Relaxed structures from a DFT study of these cases:
- an O vacancy with 2 N in place of 2 O beside it near the interface of amorphous Al2O3 on amorphous InGaZnO4
- an O vacancy near the interface of amorphous Al2O3 on amorphous InGaZnO4

They can include metastable forms and reference structures, such as a clean host or a free molecule. Learned potentials proposed many of the starting structures, and made any amorphous part.

A periodic cell (Al52Ga20In20N2O155Zn20, charge +2), relaxed in r2SCAN:
269
Lattice="11 0 0 0 11 0 0 0 25.6374" pbc="T T T"
O 7.578 9.451 0.24
O 0.263 9.877 0.217
Ga 8.262 3.748 0.339
In 2.544 3.924 0.526
O 5.673 7.135 0.63
Zn 3.53 0.527 0.71
Zn 6.989 0.219 0.773
In 3.567 7.508 1.039
Ga 5.659 5.262 1.11
O 8.948 5.321 1.09
O 1.397 7.686 1.089
In 9.412 9.06 1.062
O 5.844 3.189 1.203
In 10.939 6.114 1.173
O 3.806 5.373 1.308
O 9.062 2.652 1.607
Zn 10.968 2.869 1.626
O 3.326 9.784 1.596
O 0.367 0.944 1.719
O 3.059 2.181 1.673
Zn 1.448 9.612 1.827
O 0.921 4.446 2.172
O 5.808 0.267 2.406
O 8.748 10.604 2.434
O 9.636 7.521 2.531
Ga 5.779 2.102 2.618
O 6.37 5.534 2.877
Zn 8.424 5.809 2.955
Ga 10.33 0.285 3.075
O 4.278 7.682 3.074
Ga 2.82 2.012 3.473
Zn 8.848 2.872 3.515
O 0.375 9.715 3.476
In 4.234 9.86 3.509
O 1.03 6.697 3.686
O 7.153 2.095 3.849
O 4.573 2.676 3.927
Zn 4.971 4.686 4.001
Ga 1.324 4.86 3.979
Ga 10.719 7.969 3.969
In 7.326 10.909 4.138
O 2.876 0.349 4.196
O 9.36 4.555 4.245
Zn 2.85 7.111 4.252
In 5.994 7.31 4.305
O 1.597 3.007 4.364
O 10.094 1.462 4.465
O 5.982 9.37 4.499
O 3.193 5.187 4.59
O 7.904 6.886 4.983
O 2.916 8.816 5.13
Zn 1.552 10.172 5.055
O 8.741 10.062 5.445
Ga 5.705 2.442 5.531
O 6.166 4.247 5.555
Zn 0.131 2.958 5.674
O 10.632 8.149 5.764
O 6.534 0.889 5.946
O 0.854 4.93 5.924
In 8.289 4.985 5.951
O 5.038 6.834 6.159
In 9.73 0.562 6.442
In 2.789 4.115 6.446
In 8.623 8.241 6.548
O 4.139 2.412 6.645
Zn 0.284 6.57 6.731
O 0.77 10.761 6.744
In 3.843 8.314 6.942
O 9.72 2.646 7.01
Zn 2.741 0.953 7.096
O 1.509 2.543 7.185
O 4.101 10.418 7.318
Zn 5.697 5.419 7.375
O 9.401 6.332 7.354
O 1.697 7.727 7.628
In 6.326 10.846 7.684
O 7.45 4.467 7.802
O 7.034 8.84 7.792
Ga 0.756 9.33 7.932
O 8.42 0.44 8.11
O 4.013 4.589 8.128
In 8.082 2.572 8.501
Ga 4.394 2.711 8.592
O 6.071 1.911 8.663
O 10.089 9.082 8.739
In 0.252 3.048 8.793
Zn 8.639 5.541 8.988
O 3.297 1.176 9.134
O 4.182 8.342 9.055
Ga 3.849 10.237 9.236
O 5.948 6.123 9.321
O 1.921 9.782 9.377
O 10.909 1.172 9.65
O 9.453 3.817 9.626
Zn 2.164 7.669 9.589
In 6.299 8.189 9.638
O 5.676 10.431 9.81
In 9.34 10.894 9.942
O 1.697 3.926 9.994
Zn 1.621 0.537 10.144
Ga 4.489 5.297 10.099
O 8.288 7.055 10.238
Ga 9.931 7.933 10.278
O 4.494 3.432 10.391
O 0.43 6.945 10.413
Zn 6.109 1.3 10.575
O 8.062 1.48 10.565
O 3.115 6.446 10.714
Ga 2.854 3.014 11.202
O 9.678 9.422 11.406
Zn 7.204 5.908 11.514
In 1.197 5.36 11.577
O 2.187 1.405 11.73
In 9.241 2.776 11.656
O 3.447 9.417 11.801
O 5.305 5.881 11.899
Ga 4.23 7.527 11.898
O 5.93 8.487 11.89
O 10.993 3.631 12.208
O 5.228 1.353 12.265
O 8.172 4.499 12.286
Zn 4.979 10.455 12.407
O 2.762 4.225 12.562
O 10.133 1.046 12.824
Ga 0.956 1.296 13.074
Ga 9.916 9.217 13.235
Zn 4.303 4.932 13.348
Ga 2.341 9.132 13.285
O 3.25 7.357 13.426
O 0.588 8.339 13.409
O 8.421 7.94 13.49
O 0.539 5.638 13.641
Ga 6.655 8.579 13.64
Ga 5.95 2.123 13.742
O 7.808 2.263 13.763
Al 0.078 3.99 13.94
O 1.565 10.764 13.885
Al 7.883 4.101 13.979
O 6.359 10.359 14.007
O 5.934 3.979 14.092
O 0.973 2.544 14.408
Al 0.71 7.029 14.634
In 9.326 1.164 14.839
O 7.591 5.644 14.838
O 9.624 10.075 14.826
O 9.534 3.861 14.858
O 5.71 7.749 15.007
Al 8.573 7.06 15.055
O 3.189 9.242 15.061
Al 3.769 7.502 15.232
O 4.189 5.673 15.252
O 5.256 1.449 15.351
Al 5.919 5.328 15.583
O 10.243 7.303 15.577
Al 1.99 10.416 15.594
O 2.05 6.758 15.702
Al 6.25 10.997 15.674
O 3.089 3.378 15.869
Al 1.472 2.51 16.138
Al 2.581 5.071 16.093
O 8.155 8.363 16.216
O 7.763 0.737 16.284
O 2.242 0.945 16.332
O 0.753 4.268 16.333
Al 9.904 8.995 16.292
O 0.628 9.566 16.39
O 10.452 1.93 16.548
Al 4.561 2.659 16.491
Al 10.015 3.698 16.671
O 5.71 3.952 16.793
Al 6.515 8.068 16.814
O 5.642 9.757 16.776
O 6.423 6.315 17.017
O 3.997 7.665 17.24
N 8.445 4.369 17.619
Al 4.278 9.291 17.76
O 2.818 10.136 17.768
Al 7.899 1.377 17.932
O 2.655 5.206 17.879
O 4.274 1.815 18.003
Al 6.676 4.842 18.013
O 1.625 2.482 18.106
Al 1.127 9.513 18.079
Al 2.65 0.956 18.199
O 7.798 3.12 18.327
Al 2.857 6.865 18.342
O 10.157 9.017 18.378
Al 1.222 4.268 18.524
O 10.498 3.441 18.581
O 1.438 7.884 18.645
O 6.846 8.444 18.601
O 6.498 0.585 18.651
Al 10.942 1.729 18.686
O 0.112 5.695 18.706
O 9.343 0.782 18.77
O 0.872 0.098 18.859
Al 10.691 7.341 19.148
Al 9.533 4.904 19.151
O 8.979 6.696 19.268
O 4.688 9.245 19.545
Al 6.447 10.01 19.504
Al 5.056 1.394 19.557
Al 9.51 10.236 19.59
N 6.345 5.571 19.69
Al 7.362 7.097 19.672
O 3.314 0.724 19.999
O 3.632 6.669 19.974
O 1.843 4.277 20.323
O 7.981 10.015 20.417
O 0.492 1.823 20.49
O 5.926 2.632 20.569
Al 4.926 7.722 20.613
Al 1.028 0.107 20.743
O 5.598 0.118 20.856
O 9.643 4.614 20.913
O 10.928 7.367 20.917
O 2.058 9.584 20.889
Al 5.962 4.391 20.979
O 10.46 10.252 21.04
Al 2.937 5.464 21.073
Al 3.804 10.246 21.063
O 6.659 7.998 21.197
Al 1.301 2.996 21.444
O 4.28 4.478 21.725
Al 1.335 8.148 21.715
Al 10.971 5.706 21.776
Al 6.576 1.471 21.883
O 4.092 8.528 21.925
Al 7.572 9.412 22.036
O 1.822 6.407 22.066
O 8.21 2.236 22.287
Al 8.767 4.136 22.396
O 7.079 4.756 22.386
O 2.615 2.404 22.53
O 0.987 0.327 22.554
O 0.468 4.035 22.594
O 3.864 10.94 22.823
Al 10.529 10.208 22.871
O 6.902 10.873 22.933
Al 4.087 3.238 22.991
O 9.719 5.902 23.049
O 9.021 9.005 22.955
O 5.565 2.256 23.17
Al 2.428 0.796 23.332
O 0.624 8.769 23.257
O 4.961 6.413 23.502
Al 4.16 7.932 23.578
Al 6.506 5.739 23.758
Al 9.245 7.411 23.779
Al 5.326 10.784 23.822
Al 8.738 1.736 23.917
O 9.974 0.491 24.18
O 9.305 3.528 24.167
O 7.541 7.129 24.206
Al 0.095 3.93 24.303
O 5.362 9.077 24.296
O 4.043 3.397 24.736
O 2.8 8.057 24.668
O 2.13 0.517 24.998
Al 1.017 8.351 24.992
Al 5.703 2.574 25.073
O 6.655 4.584 25.13
O 7.502 1.92 25.187
O 0.983 5.133 25.2
O 10.239 7.616 25.235
Al 6.563 8.199 25.242
O 5.218 0.752 25.313
O 0.541 2.552 25.307
Al 0.422 0.715 25.507

A periodic cell (Al52Ga20In20N2O155Zn20, charge +3, net moment 3 μB), relaxed in r2SCAN:
269
Lattice="11 0 0 0 11 0 0 0 25.6374" pbc="T T T"
O 7.602 9.447 0.182
O 0.254 9.89 0.322
Ga 8.384 3.909 0.395
In 2.659 3.96 0.469
O 5.672 7.169 0.595
Zn 3.544 0.511 0.724
Zn 7.122 0.219 0.844
Ga 5.706 5.284 1.135
O 9.059 5.468 1.139
In 0.044 6.129 1.14
In 3.585 7.519 1.104
O 1.399 7.729 1.14
In 9.408 9.033 1.056
O 5.887 3.185 1.224
O 3.854 5.394 1.369
O 3.069 2.199 1.618
O 9.17 2.763 1.598
Zn 0.084 2.902 1.615
O 3.34 9.773 1.598
O 0.422 0.984 1.735
Zn 1.476 9.629 1.917
O 1.025 4.487 2.131
O 5.829 0.257 2.395
O 8.747 10.662 2.366
Ga 5.821 2.094 2.622
O 9.658 7.602 2.564
O 6.429 5.577 2.882
Zn 8.498 5.897 3.01
Ga 10.329 0.327 3.05
O 4.325 7.705 3.098
Ga 2.84 2.058 3.427
Zn 8.873 2.922 3.503
O 0.366 9.772 3.508
In 4.288 9.884 3.504
O 1.055 6.737 3.684
O 7.213 2.086 3.817
O 4.595 2.699 3.896
Zn 4.996 4.713 3.968
Ga 1.365 4.897 3.952
Ga 10.754 8.014 3.998
O 2.91 0.38 4.106
In 7.359 10.932 4.146
O 1.613 3.033 4.342
O 9.395 4.581 4.271
Zn 2.882 7.137 4.272
In 6.046 7.334 4.313
O 10.11 1.5 4.446
O 6.021 9.393 4.523
O 3.216 5.21 4.567
O 7.954 6.911 4.995
Zn 1.607 10.255 5.014
O 2.934 8.865 5.101
O 8.788 10.084 5.429
Ga 5.666 2.462 5.532
O 6.165 4.255 5.533
Zn 0.114 3.034 5.648
O 10.673 8.171 5.798
O 6.532 0.925 5.921
O 0.862 4.962 5.884
In 8.296 5.002 5.967
O 5.039 6.848 6.125
In 9.765 0.606 6.413
In 2.785 4.131 6.411
O 4.095 2.397 6.606
In 8.667 8.277 6.583
Zn 0.274 6.559 6.745
O 0.826 10.823 6.703
In 3.861 8.33 6.91
O 9.701 2.695 6.992
Zn 2.68 0.994 7.097
O 1.472 2.618 7.202
Zn 5.643 5.417 7.343
O 4.1 10.44 7.276
O 9.394 6.334 7.398
O 1.741 7.716 7.584
In 6.305 10.85 7.633
O 7.408 4.466 7.784
O 7.033 8.861 7.779
Ga 0.796 9.324 7.815
O 8.404 0.465 8.047
O 3.984 4.57 8.09
In 8.047 2.582 8.45
O 6.036 1.925 8.628
Ga 4.367 2.746 8.57
O 10.093 9.085 8.553
In 0.201 3.101 8.79
Zn 8.473 5.569 9.019
O 4.165 8.362 9.034
O 3.28 1.211 9.108
O 5.942 6.157 9.234
Ga 3.827 10.265 9.168
O 1.911 9.809 9.301
Zn 2.237 7.681 9.544
O 10.912 1.186 9.559
O 9.387 3.841 9.64
In 6.284 8.196 9.619
O 5.646 10.427 9.772
In 9.338 10.927 9.847
Zn 1.604 0.557 10.098
O 1.576 3.914 10.136
Ga 9.982 7.935 10.068
Ga 4.67 5.32 10.239
O 8.308 7.13 10.21
O 0.487 6.968 10.337
O 4.478 3.463 10.403
Zn 6.082 1.27 10.512
O 8.031 1.472 10.521
O 3.175 6.432 10.72
Ga 2.853 3.023 11.235
O 9.816 9.439 11.209
In 9.059 2.885 11.608
In 1.322 5.467 11.574
O 2.222 1.371 11.714
O 3.321 9.367 11.813
Zn 7.529 6.335 11.949
Ga 4.21 7.547 11.92
O 5.842 8.571 11.903
O 5.421 5.987 11.953
O 5.149 1.267 12.177
Zn 4.915 10.388 12.301
O 10.905 3.313 12.401
O 8.208 4.614 12.364
O 2.771 4.239 12.611
O 10.174 1.18 12.738
Ga 9.79 8.982 12.979
Ga 1.016 1.227 13.058
O 8.27 7.879 13.12
O 0.513 8.223 13.318
Ga 2.24 9.081 13.295
Zn 4.352 4.96 13.361
O 3.204 7.319 13.435
O 0.366 5.501 13.477
Ga 5.898 2.076 13.599
O 7.754 2.212 13.605
Ga 6.659 8.561 13.655
O 5.88 3.887 13.881
O 1.466 10.681 13.945
Al 7.752 4.1 13.99
O 6.218 10.3 14.03
Al 0.07 3.884 14.151
O 1.001 2.378 14.444
O 9.552 10.087 14.431
Al 0.556 6.883 14.503
In 9.278 1.221 14.746
O 7.566 5.687 14.844
O 9.39 3.631 14.899
O 5.731 7.703 15.102
O 3.04 9.164 15.124
O 5.292 1.542 15.349
O 4.15 5.726 15.331
Al 3.568 7.454 15.255
O 10.134 7.292 15.433
Al 6.158 0.025 15.629
Al 5.938 5.817 15.65
O 1.893 6.694 15.614
Al 1.878 10.357 15.678
Al 9.834 9.036 15.811
O 3.115 3.41 15.979
O 0.684 4.246 15.956
Al 8.575 6.595 16.021
Al 1.493 2.493 16.145
Al 2.404 5.048 16.123
O 7.798 0.497 16.166
O 2.317 0.91 16.35
O 8.232 8.481 16.309
Al 4.741 2.924 16.351
O 5.906 4.256 16.474
O 0.369 9.642 16.472
O 10.494 1.908 16.637
Al 9.827 3.674 16.726
Al 6.531 8.357 16.779
O 5.461 9.822 16.758
O 6.831 6.598 17.076
N 9.133 5.358 17.312
O 3.905 7.597 17.305
O 8.062 2.918 17.611
O 2.606 10.001 17.744
Al 7.951 1.159 17.795
Al 4.14 9.258 17.795
O 2.307 5.215 17.939
O 1.637 2.5 18.045
Al 6.606 3.829 18.009
O 5.221 2.631 18.087
Al 2.412 0.836 18.162
Al 0.891 9.445 18.187
Al 2.801 6.801 18.45
Al 10.834 1.8 18.547
O 10.541 3.651 18.484
O 6.566 0.388 18.604
O 6.712 8.447 18.642
O 1.349 7.767 18.704
O 9.32 0.765 18.823
Al 7.43 6.809 18.802
O 0.831 0.18 18.864
Al 1.301 4.083 18.938
O 10.291 9.052 18.973
Al 9.537 4.982 19.277
Al 5.384 1.501 19.449
N 6.669 5.172 19.361
O 3.615 0.944 19.501
O 9.047 6.79 19.512
Al 10.769 7.424 19.65
O 4.49 9.326 19.613
Al 6.39 9.899 19.698
Al 9.45 10.322 19.827
O 0.179 5.542 19.955
O 3.783 6.554 19.973
O 0.414 2.079 20.289
O 2.254 3.907 20.422
O 6.37 2.544 20.552
O 8.643 4.209 20.581
O 7.937 9.998 20.563
O 5.591 0.218 20.839
Al 0.843 0.4 20.759
Al 4.628 7.912 20.773
O 2.1 10.097 20.882
Al 3.819 10.716 20.866
Al 6.551 4.271 20.992
Al 3.245 5.213 21.111
O 0.407 7.662 21.303
O 10.386 10.572 21.286
O 6.192 8.381 21.381
Al 1.344 2.836 21.625
O 4.754 4.43 21.618
Al 0.414 5.839 21.813
Al 1.705 8.681 21.918
Al 6.754 1.455 21.973
O 3.473 8.3 22.059
Al 7.459 9.372 22.149
O 2.109 5.862 22.238
O 1.146 1.087 22.368
O 8.38 2.171 22.425
Al 8.985 4.105 22.359
O 0.127 3.89 22.452
O 7.264 4.748 22.562
O 3.87 0.056 22.713
O 9.813 5.928 22.724
O 2.802 2.731 22.772
O 9.013 8.956 22.947
Al 4.375 3.423 23.039
Al 10.345 10.198 23.014
O 6.891 10.865 22.979
O 5.712 2.266 23.206
Al 2.548 1.04 23.373
O 0.83 9.252 23.381
O 5.005 6.342 23.531
Al 9.288 7.322 23.679
Al 4.096 7.786 23.654
Al 6.574 5.72 23.831
Al 5.29 10.779 23.797
Al 8.827 1.794 24.072
O 10.049 0.499 24.246
O 7.589 7.146 24.171
O 5.315 9.036 24.194
O 9.359 3.591 24.311
Al 0.162 3.868 24.27
O 2.775 7.988 24.742
O 4.29 3.535 24.791
O 2.167 0.445 24.945
Al 5.787 2.493 25.138
O 1.045 5.097 25.126
O 10.355 7.615 25.07
Al 1.05 8.456 25.052
Al 6.559 8.216 25.191
O 5.181 0.729 25.286
O 7.546 1.836 25.276
O 0.643 2.514 25.269
O 6.805 4.688 25.268
Al 0.498 0.701 25.544

A periodic cell (Al52Ga20In20N2O155Zn20, charge +1, net moment 1 μB), relaxed in r2SCAN:
269
Lattice="11 0 0 0 11 0 0 0 25.6374" pbc="T T T"
O 7.618 9.433 0.197
O 0.276 9.881 0.335
Ga 8.375 3.868 0.411
In 2.667 3.943 0.47
O 5.711 7.175 0.643
Zn 3.549 0.489 0.711
Zn 6.997 0.177 0.761
Ga 5.723 5.282 1.147
O 9.066 5.424 1.149
In 0.047 6.114 1.127
In 3.606 7.505 1.096
O 1.416 7.706 1.124
In 9.423 9.038 1.095
O 5.897 3.157 1.233
O 3.87 5.386 1.349
O 3.089 2.175 1.605
O 9.165 2.723 1.617
Zn 0.078 2.879 1.629
O 3.38 9.742 1.578
O 0.437 0.965 1.76
Zn 1.519 9.598 1.911
O 1.03 4.463 2.119
O 5.84 0.226 2.367
O 8.833 10.58 2.489
Ga 5.88 2.049 2.626
O 9.72 7.547 2.551
O 6.459 5.532 2.896
Zn 8.535 5.842 3.033
Ga 10.413 0.285 3.129
O 4.379 7.68 3.095
Ga 2.898 2.008 3.416
Zn 8.916 2.838 3.538
O 0.45 9.717 3.521
In 4.37 9.85 3.481
O 1.155 6.704 3.661
O 7.249 2.009 3.844
O 4.649 2.64 3.901
Ga 1.416 4.859 3.93
Zn 5.068 4.651 4.012
Ga 10.83 7.949 3.978
O 2.958 0.318 4.066
In 7.486 10.889 4.243
O 1.661 2.987 4.307
O 9.412 4.516 4.276
Zn 2.968 7.095 4.304
In 6.106 7.299 4.325
O 10.144 1.436 4.53
O 3.271 5.156 4.545
O 6.123 9.357 4.471
O 8.007 6.862 5.018
Zn 1.693 10.179 5.023
O 3.046 8.822 5.131
Ga 5.712 2.374 5.558
Zn 0.121 2.946 5.609
O 6.223 4.166 5.564
O 8.864 10.088 5.615
O 0.885 4.895 5.839
O 10.733 8.081 5.763
O 6.593 0.855 5.982
In 8.342 4.945 5.994
O 5.088 6.787 6.122
In 2.805 4.037 6.351
O 4.108 2.303 6.57
In 9.864 0.541 6.69
Zn 0.344 6.497 6.736
In 8.763 8.228 6.659
O 0.932 10.733 6.712
O 9.699 2.668 7.019
In 3.952 8.28 6.959
Zn 2.718 0.903 7.109
O 1.485 2.54 7.137
O 4.173 10.376 7.341
Zn 5.667 5.363 7.377
O 9.471 6.24 7.391
O 1.831 7.629 7.585
In 6.388 10.817 7.736
O 7.447 4.457 7.828
O 7.04 8.792 7.794
Ga 0.871 9.237 7.833
O 3.982 4.503 8.018
O 8.44 0.423 8.294
O 10.157 8.896 8.422
In 8.065 2.578 8.516
Ga 4.359 2.715 8.537
O 6.033 1.916 8.593
In 0.26 3.078 8.745
Zn 8.572 5.528 9.039
O 3.297 1.179 9.1
O 4.213 8.306 9.09
O 10.963 1.058 9.246
Ga 3.854 10.196 9.234
O 5.923 6.104 9.254
O 1.941 9.74 9.325
Zn 2.24 7.546 9.559
In 6.329 8.135 9.649
O 9.505 3.844 9.661
O 5.654 10.44 9.861
Zn 1.61 0.534 10.041
Ga 10 7.911 10.009
O 1.64 3.895 10.066
O 8.321 7.088 10.203
In 9.381 0.195 10.264
Ga 4.694 5.298 10.319
O 4.506 3.432 10.391
O 0.468 6.889 10.351
Zn 6.016 1.39 10.512
O 7.936 1.735 10.577
O 3.177 6.37 10.77
O 9.792 9.377 11.146
Ga 2.869 3.016 11.22
In 1.16 5.305 11.624
O 2.155 1.395 11.657
In 9.197 2.978 11.681
O 3.357 9.395 11.747
Ga 4.199 7.54 11.918
O 5.861 8.539 11.92
O 5.436 5.979 11.998
Zn 7.584 6.384 11.999
O 10.073 0.956 12.228
O 5.162 1.276 12.211
Zn 4.987 10.383 12.209
O 0.073 3.425 12.425
O 8.261 4.666 12.408
O 2.778 4.201 12.628
Ga 0.781 1.343 12.867
Ga 9.809 9.064 12.948
O 8.289 7.948 13.13
Ga 2.241 9.171 13.224
O 0.508 8.32 13.345
Zn 4.371 4.912 13.365
O 3.192 7.423 13.431
O 0.268 5.62 13.525
Ga 5.996 2.042 13.608
O 7.861 2.232 13.661
Ga 6.663 8.583 13.683
O 1.44 10.796 13.794
O 5.921 3.855 13.852
Al 7.749 4.165 14.021
O 6.249 10.332 14.028
Al 10.98 3.968 14.174
O 9.555 10.161 14.411
O 0.466 2.137 14.529
Al 0.539 6.978 14.531
In 9.35 1.245 14.812
O 7.511 5.782 14.816
O 9.32 3.794 14.989
O 5.671 7.764 15.109
O 2.97 9.256 15.103
Al 3.538 7.539 15.235
O 4.123 5.772 15.283
O 5.332 1.556 15.351
O 10.113 7.361 15.479
Al 1.768 10.457 15.525
Al 6.175 0.035 15.638
O 1.893 6.756 15.615
Al 5.904 5.892 15.657
O 0.839 4.242 15.769
Al 9.784 9.1 15.797
O 3.139 3.388 15.886
Al 2.45 5.075 16.037
Al 8.541 6.647 16.04
Al 1.474 2.544 16.069
O 7.799 0.5 16.194
O 2.229 0.943 16.31
Al 4.758 2.938 16.324
O 8.173 8.562 16.257
O 5.866 4.312 16.444
O 0.327 9.736 16.429
O 10.215 1.953 16.75
Al 9.467 3.649 16.848
Al 6.503 8.405 16.799
O 5.425 9.862 16.757
O 6.827 6.66 17.054
O 3.863 7.652 17.279
N 9.066 5.434 17.367
O 7.896 2.975 17.644
Al 7.918 1.211 17.805
Al 4.095 9.308 17.785
O 2.576 10.066 17.797
O 2.276 5.234 17.87
O 1.548 2.545 17.979
Al 2.35 0.885 18.139
O 5.132 2.694 18.08
Al 6.454 3.984 18.065
Al 0.856 9.499 18.142
Al 2.737 6.832 18.395
O 10.459 3.713 18.481
O 6.509 0.448 18.587
Al 10.755 1.856 18.561
O 1.281 7.803 18.635
O 6.679 8.493 18.64
O 0.764 0.229 18.846
Al 7.338 6.805 18.849
O 9.238 0.832 18.909
Al 1.234 4.144 18.887
O 10.246 9.107 18.931
Al 9.445 5.055 19.316
N 6.559 5.257 19.345
Al 5.341 1.577 19.443
O 3.561 1.003 19.498
O 8.982 6.863 19.582
Al 10.712 7.471 19.615
O 4.473 9.367 19.609
Al 6.354 9.963 19.662
Al 9.407 10.35 19.828
O 0.143 5.596 19.925
O 3.675 6.612 19.943
O 0.387 2.107 20.282
O 2.204 3.943 20.375
O 6.371 2.587 20.548
O 7.891 10.008 20.552
Al 0.81 0.422 20.742
O 8.712 4.198 20.659
Al 4.607 7.916 20.733
O 5.556 0.27 20.825
Al 3.789 10.75 20.835
Al 6.718 4.338 20.897
O 2.074 10.12 20.869
Al 3.23 5.231 21.073
O 0.388 7.705 21.264
O 10.359 10.58 21.284
O 6.153 8.361 21.412
Al 1.331 2.865 21.599
O 4.727 4.483 21.633
Al 0.396 5.884 21.774
Al 1.699 8.692 21.896
Al 6.742 1.487 21.956
O 3.465 8.305 22.049
Al 7.429 9.364 22.129
O 2.082 5.878 22.21
O 1.124 1.101 22.355
O 8.377 2.148 22.44
Al 9.018 4.088 22.392
O 0.117 3.88 22.469
O 7.282 4.74 22.573
O 3.845 0.056 22.7
O 2.795 2.738 22.744
O 9.84 5.947 22.746
O 8.989 8.959 22.942
Al 4.373 3.446 23.008
Al 10.33 10.191 23.007
O 6.87 10.866 22.955
O 5.694 2.263 23.204
Al 2.53 1.054 23.352
O 0.817 9.245 23.373
O 5.01 6.358 23.62
Al 4.101 7.801 23.639
Al 9.287 7.33 23.685
Al 6.578 5.703 23.828
Al 5.275 10.784 23.762
Al 8.825 1.774 24.078
O 7.597 7.129 24.188
O 5.32 9.046 24.206
O 10.05 0.481 24.26
O 9.366 3.571 24.33
Al 0.172 3.855 24.275
O 2.782 8.005 24.734
O 4.276 3.52 24.778
O 2.169 0.45 24.931
Al 1.054 8.45 25.046
Al 5.781 2.505 25.124
O 1.056 5.084 25.127
O 10.351 7.624 25.082
Al 6.563 8.202 25.191
O 5.188 0.717 25.271
O 7.539 1.829 25.274
O 0.642 2.502 25.287
O 6.8 4.665 25.273
Al 0.505 0.689 25.559
